Relaxed crystal structures

LiGdHg30Se8S24 (Cm), relaxed in r2SCAN+rVV10:
{"group": "Cm", "cell": {"a": 14.567, "b": 16.86, "c": 13.747, "beta": 90.2}, "sites": [["Gd", "2a", 0.4079, 0, 0.2458], ["Li", "2a", 0.5777, 0, 0.0053], ["Hg", "2a", 0.0783, 0, -0.0015], ["Hg", "2a", 0.0788, 0, 0.5006], ["Hg", "2a", 0.5814, 0, 0.4975], ["Hg", "2a", 0.9099, 0, 0.2412], ["Hg", "2a", 0.4209, 0, 0.7386], ["Hg", "2a", 0.9106, 0, 0.7444], ["Hg", "4b", 0.4205, 0.2551, 0.2424], ["Hg", "4b", 0.4187, 0.2504, 0.7581], ["Hg", "4b", 0.0885, 0.2504, 0.4933], ["Hg", "4b", 0.0948, 0.2517, 0.9928], ["Hg", "4b", 0.3305, 0.1264, 0.4978], ["Hg", "4b", 0.83, 0.1226, 0.4932], ["Hg", "4b", 0.3338, 0.1215, 0.9897], ["Hg", "4b", 0.8237, 0.1203, 0.991], ["Hg", "4b", 0.1633, 0.1299, 0.2389], ["Hg", "4b", 0.6737, 0.1325, 0.231], ["Hg", "4b", 0.1693, 0.1291, 0.7423], ["Hg", "4b", 0.6641, 0.1223, 0.7421], ["Se", "2a", 0.0829, 0, 0.3061], ["Se", "2a", 0.5897, 0, 0.304], ["Se", "2a", 0.0834, 0, 0.8051], ["Se", "2a", 0.5827, 0, 0.8197], ["Se", "4b", 0.418, 0.2524, 0.0511], ["Se", "4b", 0.4183, 0.2518, 0.5607], ["S", "2a", 0.4186, 0, 0.0557], ["S", "2a", 0.9133, 0, 0.0558], ["S", "2a", 0.4138, 0, 0.552], ["S", "2a", 0.9134, 0, 0.5568], ["S", "4b", 0.0849, 0.2521, 0.3066], ["S", "4b", 0.087, 0.2508, 0.8058], ["S", "4b", 0.1682, 0.1236, 0.0541], ["S", "4b", 0.6608, 0.1187, 0.051], ["S", "4b", 0.1655, 0.1242, 0.5555], ["S", "4b", 0.6658, 0.124, 0.5559], ["S", "4b", 0.33, 0.1322, 0.3082], ["S", "4b", 0.8329, 0.1252, 0.3068], ["S", "4b", 0.3344, 0.1233, 0.804], ["S", "4b", 0.8313, 0.1252, 0.8047]]}

Hg4SeS3 (Pmn21), relaxed in r2SCANh:
{"group": "Pmn2_1", "cell": {"a": 8.448, "b": 7.319, "c": 6.897}, "sites": [["Hg", "2a", 0, 0.1618, 0], ["Hg", "2a", 0, 0.8216, 0.4844], ["Hg", "4b", 0.2441, 0.6628, 0.9818], ["Se", "2a", 0, 0.165, 0.6115], ["S", "2a", 0, 0.8292, 0.1114], ["S", "4b", 0.2488, 0.3343, 0.1098]]}

NaGdHg30Se8S24 (Cm), relaxed in r2SCAN+rVV10:
{"group": "Im", "cell": {"a": 14.656, "b": 16.922, "c": 13.626, "beta": 90.02}, "sites": [["Gd", "2a", 0.4055, 0, 0.2951], ["Na", "2a", 0.5604, 0, 0.0284], ["Hg", "2a", 0.0772, 0, 0.0055], ["Hg", "2a", 0.0805, 0, 0.4925], ["Hg", "2a", 0.5952, 0, 0.4842], ["Hg", "2a", 0.912, 0, 0.2471], ["Hg", "2a", 0.4244, 0, 0.7094], ["Hg", "2a", 0.9111, 0, 0.7395], ["Hg", "4b", 0.4219, 0.2543, 0.2397], ["Hg", "4b", 0.4172, 0.2471, 0.7656], ["Hg", "4b", 0.0993, 0.2446, 0.4949], ["Hg", "4b", 0.0892, 0.256, 0.9916], ["Hg", "4b", 0.3239, 0.1365, 0.5009], ["Hg", "4b", 0.8273, 0.1237, 0.5008], ["Hg", "4b", 0.336, 0.114, 0.9925], ["Hg", "4b", 0.8342, 0.1237, 0.9904], ["Hg", "4b", 0.1642, 0.1325, 0.2293], ["Hg", "4b", 0.6817, 0.1374, 0.227], ["Hg", "4b", 0.1712, 0.1278, 0.7569], ["Hg", "4b", 0.6655, 0.121, 0.7552], ["Se", "2a", 0.0874, 0, 0.2997], ["Se", "2a", 0.5955, 0, 0.2914], ["Se", "2a", 0.0802, 0, 0.8086], ["Se", "2a", 0.5716, 0, 0.8165], ["Se", "4b", 0.4205, 0.2476, 0.0473], ["Se", "4b", 0.4218, 0.2528, 0.5652], ["S", "2a", 0.3887, 0, 0.0976], ["S", "2a", 0.9126, 0, 0.0585], ["S", "2a", 0.4143, 0, 0.5228], ["S", "2a", 0.9152, 0, 0.5522], ["S", "4b", 0.086, 0.2503, 0.3068], ["S", "4b", 0.0857, 0.2524, 0.8045], ["S", "4b", 0.166, 0.1264, 0.0458], ["S", "4b", 0.6694, 0.1266, 0.0464], ["S", "4b", 0.1649, 0.1197, 0.5646], ["S", "4b", 0.6651, 0.1222, 0.5623], ["S", "4b", 0.3244, 0.1397, 0.3103], ["S", "4b", 0.8347, 0.1257, 0.3105], ["S", "4b", 0.338, 0.1172, 0.8041], ["S", "4b", 0.834, 0.125, 0.8026]]}

GdCuHg30Se8S24 (Cm), relaxed in r2SCAN+rVV10:
{"group": "Im", "cell": {"a": 14.535, "b": 16.815, "c": 13.751, "beta": 90.14}, "sites": [["Gd", "2a", 0.4107, 0, 0.2365], ["Cu", "2a", 0.5799, 0, 0.0072], ["Hg", "2a", 0.0778, 0, 0.0017], ["Hg", "2a", 0.0801, 0, 0.4979], ["Hg", "2a", 0.5805, 0, 0.499], ["Hg", "2a", 0.9111, 0, 0.2425], ["Hg", "2a", 0.4223, 0, 0.7435], ["Hg", "2a", 0.9102, 0, 0.7442], ["Hg", "4b", 0.4208, 0.2555, 0.2482], ["Hg", "4b", 0.4201, 0.2508, 0.7525], ["Hg", "4b", 0.0924, 0.2552, 0.4941], ["Hg", "4b", 0.0893, 0.248, 0.9923], ["Hg", "4b", 0.3319, 0.1257, 0.4997], ["Hg", "4b", 0.8296, 0.1218, 0.4928], ["Hg", "4b", 0.3344, 0.1208, 0.9864], ["Hg", "4b", 0.8223, 0.12, 0.9909], ["Hg", "4b", 0.1666, 0.1312, 0.2396], ["Hg", "4b", 0.6728, 0.1311, 0.2303], ["Hg", "4b", 0.1681, 0.1278, 0.7407], ["Hg", "4b", 0.6629, 0.1204, 0.7409], ["Se", "2a", 0.0846, 0, 0.3045], ["Se", "2a", 0.5886, 0, 0.3057], ["Se", "2a", 0.0826, 0, 0.8071], ["Se", "2a", 0.5836, 0, 0.8277], ["Se", "4b", 0.4177, 0.2498, 0.0553], ["Se", "4b", 0.417, 0.2551, 0.5571], ["S", "2a", 0.4276, 0, 0.0455], ["S", "2a", 0.9125, 0, 0.0566], ["S", "2a", 0.4141, 0, 0.5565], ["S", "2a", 0.9143, 0, 0.557], ["S", "4b", 0.0867, 0.2518, 0.3067], ["S", "4b", 0.0869, 0.2514, 0.8059], ["S", "4b", 0.1702, 0.1229, 0.0544], ["S", "4b", 0.6574, 0.1123, 0.0497], ["S", "4b", 0.1651, 0.1258, 0.5545], ["S", "4b", 0.6649, 0.1247, 0.5561], ["S", "4b", 0.333, 0.1292, 0.309], ["S", "4b", 0.8323, 0.1253, 0.3064], ["S", "4b", 0.334, 0.1246, 0.8018], ["S", "4b", 0.8304, 0.1251, 0.8051]]}

LiHg30CmSe8S24 (Cm), relaxed in r2SCAN+rVV10:
{"group": "Im", "cell": {"a": 14.611, "b": 16.886, "c": 13.633, "beta": 89.89}, "sites": [["Cm", "2a", 0.582, 0, 0.5492], ["Li", "2a", 0.418, 0, 0.2422], ["Hg", "2a", 0.0832, 0, -0.0019], ["Hg", "2a", 0.0801, 0, 0.5034], ["Hg", "2a", 0.577, 0, -0.0188], ["Hg", "2a", 0.9133, 0, 0.2418], ["Hg", "2a", 0.3952, 0, 0.7447], ["Hg", "2a", 0.9109, 0, 0.7455], ["Hg", "4b", 0.4136, 0.2503, 0.2532], ["Hg", "4b", 0.4211, 0.2496, 0.7508], ["Hg", "4b", 0.0901, 0.2535, 0.5036], ["Hg", "4b", 0.0874, 0.2414, 0.9832], ["Hg", "4b", 0.3256, 0.1251, 0.4768], ["Hg", "4b", 0.8402, 0.1225, 0.4809], ["Hg", "4b", 0.3334, 0.1172, 1.0028], ["Hg", "4b", 0.8309, 0.1244, 1.0029], ["Hg", "4b", 0.1727, 0.128, 0.2473], ["Hg", "4b", 0.6578, 0.1158, 0.2478], ["Hg", "4b", 0.1728, 0.1293, 0.7425], ["Hg", "4b", 0.675, 0.138, 0.742], ["Se", "2a", 0.0826, 0, 0.3077], ["Se", "2a", 0.572, 0, 0.3351], ["Se", "2a", 0.0845, 0, 0.8029], ["Se", "2a", 0.5823, 0, 0.7821], ["Se", "4b", 0.4168, 0.2504, 0.0564], ["Se", "4b", 0.4184, 0.2461, 0.5553], ["S", "2a", 0.4222, 0, 0.0628], ["S", "2a", 0.9166, 0, 0.0538], ["S", "2a", 0.399, 0, 0.5567], ["S", "2a", 0.9127, 0, 0.5568], ["S", "4b", 0.0851, 0.2481, 0.3118], ["S", "4b", 0.0844, 0.2512, 0.7992], ["S", "4b", 0.1669, 0.1233, 0.0576], ["S", "4b", 0.6649, 0.1186, 0.0575], ["S", "4b", 0.1673, 0.125, 0.555], ["S", "4b", 0.675, 0.1363, 0.5536], ["S", "4b", 0.3389, 0.1195, 0.2953], ["S", "4b", 0.8295, 0.1255, 0.297], ["S", "4b", 0.3337, 0.1276, 0.8121], ["S", "4b", 0.8338, 0.1247, 0.8115]]}

LiGdHg30Se8S24 (Cm), relaxed in r2SCAN+rVV10:
{"group": "Im", "cell": {"a": 14.596, "b": 16.892, "c": 13.592, "beta": 90.29}, "sites": [["Gd", "2a", 0.4144, 0, 0.2968], ["Li", "2a", 0.5837, 0, 0.5058], ["Hg", "2a", 0.0733, 0, -0.0076], ["Hg", "2a", 0.083, 0, 0.5062], ["Hg", "2a", 0.5681, 0, -0.006], ["Hg", "2a", 0.9142, 0, 0.2536], ["Hg", "2a", 0.4181, 0, 0.7097], ["Hg", "2a", 0.9045, 0, 0.7337], ["Hg", "4b", 0.4249, 0.2597, 0.2438], ["Hg", "4b", 0.4156, 0.2453, 0.7579], ["Hg", "4b", 0.0898, 0.2456, 0.4958], ["Hg", "4b", 0.0942, 0.2553, 0.9938], ["Hg", "4b", 0.3258, 0.1324, 0.4892], ["Hg", "4b", 0.8186, 0.12, 0.4889], ["Hg", "4b", 0.3378, 0.1163, 1.0005], ["Hg", "4b", 0.8323, 0.1222, 0.9975], ["Hg", "4b", 0.1591, 0.1298, 0.2302], ["Hg", "4b", 0.6677, 0.1261, 0.2313], ["Hg", "4b", 0.1761, 0.1281, 0.7556], ["Hg", "4b", 0.6711, 0.1308, 0.7425], ["Se", "2a", 0.088, 0, 0.3084], ["Se", "2a", 0.6018, 0, 0.3205], ["Se", "2a", 0.0794, 0, 0.7987], ["Se", "2a", 0.5802, 0, 0.8012], ["Se", "4b", 0.4151, 0.2526, 0.0498], ["Se", "4b", 0.4209, 0.2512, 0.5594], ["S", "2a", 0.417, 0, 0.0878], ["S", "2a", 0.9141, 0, 0.0619], ["S", "2a", 0.4162, 0, 0.5213], ["S", "2a", 0.9134, 0, 0.5483], ["S", "4b", 0.0848, 0.2496, 0.3068], ["S", "4b", 0.0885, 0.2513, 0.8044], ["S", "4b", 0.1671, 0.123, 0.0456], ["S", "4b", 0.6637, 0.1232, 0.0469], ["S", "4b", 0.1682, 0.1239, 0.5626], ["S", "4b", 0.6607, 0.1184, 0.5574], ["S", "4b", 0.3273, 0.1373, 0.2997], ["S", "4b", 0.8326, 0.1273, 0.302], ["S", "4b", 0.3411, 0.116, 0.8081], ["S", "4b", 0.8339, 0.1236, 0.808]]}

LiGdHg30Se8S24 (Cm), relaxed in r2SCAN+rVV10:
{"group": "Im", "cell": {"a": 14.5, "b": 16.687, "c": 13.75, "beta": 89.35}, "sites": [["Gd", "2a", 0.743, 0, 0.4243], ["Li", "2a", 0.9031, 0, 0.7228], ["Hg", "2a", 0.089, 0, -0.0128], ["Hg", "2a", 0.06, 0, 0.4998], ["Hg", "2a", 0.5854, 0, 0.0006], ["Hg", "2a", 0.9135, 0, 0.2382], ["Hg", "2a", 0.4059, 0, 0.7172], ["Hg", "2a", 0.4013, 0, 0.2404], ["Hg", "4b", 0.4224, 0.2458, 0.2641], ["Hg", "4b", 0.4139, 0.2527, 0.7459], ["Hg", "4b", 0.1079, 0.2397, 0.4731], ["Hg", "4b", 0.0836, 0.2597, 0.9932], ["Hg", "4b", 0.3311, 0.1079, 0.5006], ["Hg", "4b", 0.8255, 0.162, 0.5391], ["Hg", "4b", 0.3347, 0.1191, 0.9815], ["Hg", "4b", 0.8404, 0.117, 0.975], ["Hg", "4b", 0.1708, 0.1251, 0.2283], ["Hg", "4b", 0.6685, 0.1223, 0.2253], ["Hg", "4b", 0.1612, 0.1239, 0.7476], ["Hg", "4b", 0.6723, 0.1213, 0.7499], ["Se", "2a", 0.0832, 0, 0.3048], ["Se", "2a", 0.5797, 0, 0.3087], ["Se", "2a", 0.0634, 0, 0.798], ["Se", "2a", 0.5725, 0, 0.8065], ["Se", "4b", 0.4411, 0.2318, 0.0629], ["Se", "4b", 0.4116, 0.2494, 0.553], ["S", "2a", 0.4175, 0, 0.057], ["S", "2a", 0.9209, 0, 0.0551], ["S", "2a", 0.4424, 0, 0.541], ["S", "2a", 0.8942, 0, 0.5471], ["S", "4b", 0.0842, 0.2497, 0.2938], ["S", "4b", 0.0908, 0.2547, 0.8063], ["S", "4b", 0.1685, 0.1284, 0.0453], ["S", "4b", 0.6736, 0.1268, 0.0439], ["S", "4b", 0.1652, 0.1177, 0.5569], ["S", "4b", 0.6677, 0.114, 0.5519], ["S", "4b", 0.3279, 0.125, 0.3103], ["S", "4b", 0.8274, 0.1219, 0.3155], ["S", "4b", 0.331, 0.1239, 0.7982], ["S", "4b", 0.8398, 0.1217, 0.7924]]}

LiGdHg30Se8S24 (P1), relaxed in r2SCAN+rVV10:
{"group": "P1", "cell": {"a": 14.516, "b": 13.107, "c": 13.735, "alpha": 57.6, "beta": 89.15, "gamma": 55.76}, "sites": [["Gd", "1a", 0.7348, -0.0051, 0.4283], ["Li", "1a", 0.7204, 0.2674, 0.3634], ["Hg", "1a", 0.8913, 0.023, 0.7067], ["Hg", "1a", 0.0841, 0.0126, 0.9917], ["Hg", "1a", 0.0641, 0.008, 0.4867], ["Hg", "1a", 0.5745, 0.0141, -0.0005], ["Hg", "1a", 0.9109, 0.0018, 0.2389], ["Hg", "1a", 0.4128, -0.007, 0.7234], ["Hg", "1a", 0.3903, 0.0071, 0.2347], ["Hg", "1a", 0.1827, 0.4844, 0.0107], ["Hg", "1a", 0.6643, 0.5229, 0.4868], ["Hg", "1a", 0.1594, 0.5141, 0.4929], ["Hg", "1a", 0.6631, 0.5037, 0.9974], ["Hg", "1a", 0.8366, 0.5231, 0.2253], ["Hg", "1a", 0.3424, 0.5343, 0.7045], ["Hg", "1a", 0.8209, 0.516, 0.7327], ["Hg", "1a", 0.3513, 0.4637, 0.2638], ["Hg", "1a", 0.2215, 0.2014, 0.4064], ["Hg", "1a", 0.4565, 0.7694, 0.615], ["Hg", "1a", 0.988, 0.6576, 0.7077], ["Hg", "1a", 0.2272, 0.2178, 0.8662], ["Hg", "1a", 0.4651, 0.7291, 0.1262], ["Hg", "1a", 0.7241, 0.218, 0.8686], ["Hg", "1a", 0.9774, 0.749, 0.0982], ["Hg", "1a", 0.0455, 0.2509, 0.1068], ["Hg", "1a", 0.3057, 0.7321, 0.3593], ["Hg", "1a", 0.5435, 0.248, 0.1068], ["Hg", "1a", 0.7911, 0.7536, 0.349], ["Hg", "1a", 0.0394, 0.2483, 0.6174], ["Hg", "1a", 0.2897, 0.7472, 0.8691], ["Hg", "1a", 0.5538, 0.2284, 0.6092], ["Hg", "1a", 0.7908, 0.7496, 0.8811], ["Se", "1a", 0.0881, -0.0081, 0.3022], ["Se", "1a", 0.5762, -0.0012, 0.3074], ["Se", "1a", 0.0698, -0.0003, 0.8033], ["Se", "1a", 0.5727, 0.0033, 0.8082], ["Se", "1a", 0.2111, 0.4576, 0.8265], ["Se", "1a", 0.6802, 0.4994, 0.3078], ["Se", "1a", 0.1692, 0.4869, 0.3127], ["Se", "1a", 0.6662, 0.4881, 0.8121], ["S", "1a", 0.422, -0.0157, 0.0639], ["S", "1a", 0.9233, -0.0058, 0.058], ["S", "1a", 0.4411, 0.0014, 0.541], ["S", "1a", 0.9046, -0.0115, 0.5431], ["S", "1a", 0.8358, 0.4932, 0.0549], ["S", "1a", 0.3405, 0.4892, 0.5505], ["S", "1a", 0.8364, 0.5074, 0.5513], ["S", "1a", 0.3415, 0.4942, 0.0603], ["S", "1a", 0.0408, 0.2636, 0.9159], ["S", "1a", 0.2908, 0.7431, 0.1718], ["S", "1a", 0.5393, 0.2627, 0.9174], ["S", "1a", 0.7982, 0.7665, 0.1615], ["S", "1a", 0.0344, 0.2507, 0.4275], ["S", "1a", 0.284, 0.7718, 0.6696], ["S", "1a", 0.5684, 0.2485, 0.4198], ["S", "1a", 0.7802, 0.7678, 0.6716], ["S", "1a", 0.2004, 0.2539, 0.1867], ["S", "1a", 0.4521, 0.7502, 0.4347], ["S", "1a", 0.7073, 0.2398, 0.1974], ["S", "1a", 0.9471, 0.7562, 0.4395], ["S", "1a", 0.2076, 0.2486, 0.6701], ["S", "1a", 0.4528, 0.7538, 0.9263], ["S", "1a", 0.6988, 0.2641, 0.6661], ["S", "1a", 0.962, 0.7497, 0.9159]]}
